Relaxed point defects in Pt8Al (I4/mmm)

Each is one defect in a periodic cell, named by the atoms that it adds and removes. Nearby atoms may have rearranged, and its site needn't be the most stable one. Unless it was free, the lattice is the bulk crystal's, which may come from another functional.

One interstitial B atom (Al8BPt64), relaxed in r2SCAN with the lattice free:
73
Lattice="0 8.3292 -7.8586 -8.3409 0 -7.8586 -16.6818 16.6584 -15.7172" pbc="T T T"
Pt -23.651 23.629 -29.477
Pt -22.212 22.163 -27.529
Al -20.827 20.769 -25.538
Al -24.96 16.657 -23.555
Pt -19.407 16.657 -23.57
Al -16.678 16.657 -23.568
Pt -22.193 19.469 -23.579
Pt -19.48 19.461 -23.573
Pt -19.494 22.154 -23.557
Pt -20.847 15.219 -21.623
Pt -18.01 15.294 -21.625
Pt -15.31 15.299 -21.6
Pt -18.01 18.019 -21.625
Pt -15.31 18.014 -21.6
Pt -20.847 18.094 -21.623
Pt -18.094 20.821 -21.609
Pt -15.248 20.821 -21.609
Pt -19.494 13.824 -19.661
Pt -16.66 13.905 -19.653
Pt -19.424 16.657 -19.743
Al -16.619 16.657 -19.663
Pt -16.66 19.408 -19.653
Pt -13.852 13.845 -19.639
Pt -13.911 16.657 -19.642
Pt -13.852 19.469 -19.639
Pt -18.096 12.476 -17.679
Pt -15.238 12.486 -17.679
Al -12.486 12.544 -17.679
Pt -12.488 15.238 -17.679
Pt -17.976 15.255 -17.679
Pt -15.287 15.3 -17.679
Pt -15.287 18.014 -17.679
Pt -12.488 18.076 -17.679
Pt -13.964 8.327 -15.696
Pt -16.668 11.067 -15.716
Pt -13.871 11.15 -15.689
Pt -11.153 11.16 -15.698
Pt -13.852 13.845 -15.72
Pt -16.66 13.905 -15.706
Pt -11.14 13.853 -15.715
Pt -13.911 16.657 -15.717
Pt -11.083 8.327 -15.616
Pt -6.969 9.685 -13.759
Al -12.5 12.492 -13.75
Pt -9.753 12.492 -13.75
Pt -6.907 12.492 -13.75
Pt -12.507 6.89 -13.736
Pt -9.669 6.965 -13.733
Pt -9.669 9.69 -13.733
Pt -12.507 9.765 -13.736
Pt -11.14 5.523 -11.786
Pt -8.327 5.588 -11.784
Pt -11.067 8.327 -11.789
Al -8.337 8.327 -11.791
Pt -5.623 8.327 -11.804
Pt -11.14 11.131 -11.786
Pt -8.327 11.067 -11.784
Pt -5.53 11.15 -11.812
Pt -9.755 4.179 -9.821
Pt -6.898 4.168 -9.821
Pt -4.265 6.814 -9.821
Pt -9.691 6.976 -9.821
Pt -7.004 6.978 -9.821
B -2.841 8.327 -9.821
Pt -9.691 9.679 -9.821
Pt -7.004 9.677 -9.821
Pt -4.265 9.841 -9.821
Pt -8.327 5.588 -7.857
Pt -8.32 2.75 -7.848
Pt -5.53 5.505 -7.83
Al -4.159 4.163 -5.892
Pt -2.812 2.83 -3.943
Pt -1.294 1.4 -1.962
